Relaxed structures: Pm-3m LaSn3(110) on Fm-3m KBr(100)

2 cells of LaSn3(110) on 3 of KBr(100), with [001] along [011]; the film is strained by +2.7% and −3.2% in the plane and +0.8% along its normal. The learned potential PET-MAD placed the film on the substrate, for up to three pairs of terminations. DFT then relaxed up to 6 Å on each side of the interface, with the rest of the substrate held and the rest of the film rigid, and the same atoms of each slab alone.

The interface (18 Br, 18 K, 8 La and 24 Sn atoms), relaxed in r2SCAN+rVV10:
68
Lattice="4.6282 0 0 0 13.8845 0 0 0 44.8" pbc="T T F"
K 2.315 2.314 6.746
Br 0 4.626 6.729
K 2.315 6.942 6.746
Br 0 9.254 6.729
K 2.315 11.57 6.746
Br 0 13.882 6.729
K 0.012 0.008 10
Br 2.309 2.313 10.01
K 0.012 4.636 10
Br 2.309 6.941 10.01
K 0.012 9.264 10
Br 2.309 11.569 10.01
Br 0 0 13.281
K 2.314 2.314 13.281
Br 0 4.628 13.281
K 2.314 6.942 13.281
Br 0 9.256 13.281
K 2.314 11.57 13.281
K 0 0 16.553
Br 2.314 2.314 16.553
K 0 4.628 16.553
Br 2.314 6.942 16.553
K 0 9.256 16.553
Br 2.314 11.57 16.553
K 2.332 6.936 19.63
Br 0.019 4.582 19.823
Br 0.019 9.292 19.819
K 2.332 2.318 19.969
K 2.333 11.556 19.966
Br 0.018 13.879 20.183
Br 2.348 6.934 22.65
K 0.036 4.885 23.133
K 0.036 8.985 23.118
Br 2.352 2.625 23.453
Br 2.352 11.237 23.451
K 0.046 13.87 23.665
Sn 2.378 6.921 26.308
Sn 2.373 13.863 26.531
La 2.373 3.371 26.558
La 2.373 10.466 26.557
Sn 0.061 5.334 27.852
Sn 0.061 8.506 27.863
Sn 0.06 1.587 28.018
Sn 0.06 12.249 28.013
Sn 2.376 3.45 29.803
La 2.376 6.913 29.824
Sn 2.376 10.378 29.802
La 2.375 13.855 29.89
Sn 0.062 1.706 31.442
Sn 0.062 5.177 31.442
Sn 0.062 8.648 31.442
Sn 0.062 12.119 31.442
La 2.376 3.441 33.147
Sn 2.376 6.913 33.147
La 2.376 10.384 33.147
Sn 2.376 13.855 33.147
Sn 0.062 1.653 34.778
Sn 0.066 5.222 34.783
Sn 0.062 8.596 34.778
Sn 0.066 12.165 34.783
Sn 2.372 3.438 36.542
La 2.374 6.908 36.492
Sn 2.372 10.38 36.542
La 2.374 13.85 36.492
Sn 0.062 1.987 38.034
Sn 0.053 4.87 38.045
Sn 0.062 8.929 38.034
Sn 0.053 11.812 38.045

The strained slab of Pm-3m LaSn3(110) alone (8 La and 24 Sn atoms), relaxed in r2SCAN+rVV10:
32
Lattice="4.6282 0 0 0 13.8845 0 0 0 25.6" pbc="T T F"
Sn 2.386 6.898 6.985
Sn 2.386 13.84 6.984
La 2.385 3.427 7.297
La 2.385 10.369 7.297
Sn 0.071 1.53 8.589
Sn 0.071 5.323 8.591
Sn 0.071 8.471 8.589
Sn 0.071 12.267 8.589
Sn 2.386 3.427 10.459
La 2.386 6.898 10.487
Sn 2.386 10.37 10.459
La 2.386 13.841 10.486
Sn 0.072 1.691 12.079
Sn 0.072 5.162 12.079
Sn 0.072 8.633 12.079
Sn 0.072 12.104 12.079
La 2.386 3.426 13.783
Sn 2.386 6.897 13.783
La 2.386 10.369 13.783
Sn 2.386 13.84 13.783
Sn 0.072 1.638 15.415
Sn 0.075 5.207 15.42
Sn 0.072 8.58 15.415
Sn 0.075 12.149 15.42
La 2.383 6.893 17.129
La 2.383 13.835 17.129
Sn 2.381 3.423 17.179
Sn 2.381 10.365 17.179
Sn 0.071 1.972 18.671
Sn 0.063 4.854 18.682
Sn 0.071 8.914 18.671
Sn 0.063 11.797 18.682

The interface (18 Br, 18 K, 8 La and 24 Sn atoms), relaxed in r2SCAN+rVV10:
68
Lattice="4.6282 0 0 0 13.8845 0 0 0 44.8" pbc="T T F"
K 2.315 2.314 6.708
Br 0 4.626 6.691
K 2.315 6.942 6.708
Br 0 9.254 6.691
K 2.315 11.57 6.708
Br 0 13.882 6.691
K 0.012 0.008 9.962
Br 2.309 2.313 9.973
K 0.012 4.636 9.962
Br 2.309 6.941 9.973
K 0.012 9.264 9.962
Br 2.309 11.569 9.973
Br 0 0 13.243
K 2.314 2.314 13.243
Br 0 4.628 13.243
K 2.314 6.942 13.243
Br 0 9.256 13.243
K 2.314 11.57 13.243
K 0 0 16.515
Br 2.314 2.314 16.515
K 0 4.628 16.515
Br 2.314 6.942 16.515
K 0 9.256 16.515
Br 2.314 11.57 16.515
K 2.266 2.315 19.767
Br 4.581 4.636 19.794
K 2.269 6.942 19.759
Br 4.585 9.253 19.799
K 2.27 11.568 19.754
Br 4.582 13.878 19.787
Br 2.23 2.307 22.991
Br 2.256 6.955 23.002
Br 2.257 11.545 22.983
K 4.529 0.01 23.06
K 4.529 4.604 23.067
K 4.568 9.254 23.073
Sn 1.698 7.088 26.349
Sn 1.709 0.175 26.411
Sn 1.701 4.165 26.397
Sn 1.696 11.139 26.359
Sn 4.005 5.642 27.87
Sn 4.009 12.58 27.874
La 4.017 2.169 27.993
La 4.013 9.109 27.986
Sn 1.702 0.421 29.663
Sn 1.701 3.919 29.664
Sn 1.702 7.385 29.68
Sn 1.702 10.843 29.673
Sn 4.013 2.169 31.326
La 4.013 5.64 31.326
Sn 4.013 9.112 31.326
La 4.013 12.583 31.326
Sn 1.698 0.434 33.031
Sn 1.698 3.905 33.031
Sn 1.698 7.376 33.031
Sn 1.698 10.847 33.031
La 4.011 2.169 34.607
Sn 4.01 5.638 34.608
La 4.011 9.112 34.607
Sn 4.01 12.581 34.608
Sn 1.699 0.658 36.592
Sn 1.698 3.684 36.593
Sn 1.699 7.6 36.592
Sn 1.698 10.626 36.593
La 4.012 5.644 37.784
La 4.012 12.586 37.784
Sn 4.009 2.173 38.19
Sn 4.009 9.115 38.19

The strained slab of Pm-3m LaSn3(110) alone (8 La and 24 Sn atoms), relaxed in r2SCAN+rVV10:
32
Lattice="4.6282 0 0 0 13.8845 0 0 0 25.6" pbc="T T F"
Sn 1.695 0.144 6.921
Sn 1.698 4.202 6.922
Sn 1.696 7.086 6.921
Sn 1.699 11.145 6.922
Sn 4.012 5.644 8.413
Sn 4.011 12.587 8.413
La 4.012 2.173 8.47
La 4.011 9.115 8.471
Sn 1.698 0.467 10.181
Sn 1.698 3.878 10.183
Sn 1.698 7.409 10.181
Sn 1.697 10.82 10.183
Sn 4.013 2.174 11.818
La 4.013 5.645 11.818
Sn 4.013 9.117 11.818
La 4.013 12.588 11.818
Sn 1.699 0.439 13.523
Sn 1.699 3.91 13.523
Sn 1.699 7.381 13.523
Sn 1.699 10.852 13.523
La 4.011 2.174 15.099
Sn 4.011 5.643 15.1
La 4.011 9.117 15.099
Sn 4.011 12.586 15.1
Sn 1.699 0.663 17.084
Sn 1.699 3.689 17.085
Sn 1.699 7.605 17.084
Sn 1.699 10.631 17.085
La 4.012 5.649 18.276
La 4.012 12.591 18.276
Sn 4.009 2.178 18.682
Sn 4.009 9.12 18.682

The interface (18 Br, 18 K, 8 La and 24 Sn atoms), relaxed in r2SCAN+rVV10:
68
Lattice="4.6282 0 0 0 13.8845 0 0 0 46.08" pbc="T T F"
K 2.315 2.314 6.908
Br 0 4.626 6.892
K 2.315 6.942 6.908
Br 0 9.254 6.892
K 2.315 11.57 6.908
Br 0 13.882 6.892
K 0.012 0.008 10.162
Br 2.309 2.313 10.173
K 0.012 4.636 10.162
Br 2.309 6.941 10.173
K 0.012 9.264 10.162
Br 2.309 11.569 10.173
Br 0 0 13.443
K 2.314 2.314 13.443
Br 0 4.628 13.443
K 2.314 6.942 13.443
Br 0 9.256 13.443
K 2.314 11.57 13.443
K 0 0 16.716
Br 2.314 2.314 16.716
K 0 4.628 16.716
Br 2.314 6.942 16.716
K 0 9.256 16.716
Br 2.314 11.57 16.716
K 2.334 2.29 19.969
Br 0.019 4.558 19.96
K 2.333 6.967 19.959
Br 0.02 9.252 19.961
K 2.333 11.56 19.98
Br 0.02 0.062 20.086
K 0.035 4.611 23.149
Br 2.349 6.877 23.129
Br 2.354 11.551 23.128
K 0.037 9.207 23.326
K 0.039 13.853 23.465
Br 2.361 2.333 24.174
Sn 0.091 11.747 26.298
Sn 0.076 5.011 26.477
Sn 2.389 6.609 27.218
Sn 2.406 13.318 27.278
La 2.393 2.806 27.441
La 2.399 9.825 27.868
Sn 0.083 11.738 29.301
Sn 0.084 1.224 29.372
Sn 0.086 4.62 29.37
Sn 0.086 8.107 29.521
Sn 2.399 2.856 30.913
La 2.4 6.282 31.085
Sn 2.398 9.803 31.066
La 2.398 13.27 31.067
Sn 0.085 1.154 32.747
Sn 0.085 4.625 32.747
Sn 0.085 8.096 32.747
Sn 0.085 11.567 32.747
La 2.395 2.854 34.362
Sn 2.396 6.358 34.396
La 2.395 9.796 34.362
Sn 2.396 13.3 34.396
Sn 0.083 4.694 35.968
Sn 0.083 11.636 35.968
Sn 0.083 1.466 36.272
Sn 0.083 8.409 36.272
La 2.395 6.373 37.648
La 2.395 13.315 37.648
Sn 2.396 2.961 38.151
Sn 2.396 9.904 38.151
Sn 0.075 1.309 39.235
Sn 0.075 8.252 39.235

The strained slab of Pm-3m LaSn3(110) alone (8 La and 24 Sn atoms), relaxed in r2SCAN+rVV10:
32
Lattice="4.6282 0 0 0 13.8845 0 0 0 26.88" pbc="T T F"
Sn 0.09 4.98 6.924
Sn 0.089 11.922 6.924
Sn 2.405 6.56 7.917
Sn 2.404 13.502 7.916
La 2.402 2.973 8.496
La 2.402 9.915 8.496
Sn 0.087 4.927 9.913
Sn 0.087 11.869 9.913
Sn 0.088 1.286 10.213
Sn 0.088 8.228 10.213
Sn 2.401 2.904 11.747
Sn 2.401 9.847 11.747
La 2.402 6.328 11.777
La 2.402 13.27 11.777
Sn 0.088 1.208 13.456
Sn 0.088 4.679 13.456
Sn 0.088 8.15 13.456
Sn 0.088 11.621 13.456
La 2.399 2.909 15.07
Sn 2.4 6.412 15.105
La 2.399 9.851 15.07
Sn 2.4 13.355 15.105
Sn 0.087 4.748 16.677
Sn 0.087 11.691 16.677
Sn 0.086 1.521 16.981
Sn 0.086 8.463 16.981
La 2.399 6.427 18.357
La 2.399 13.369 18.357
Sn 2.399 3.016 18.86
Sn 2.399 9.958 18.86
Sn 0.079 1.364 19.944
Sn 0.079 8.306 19.944
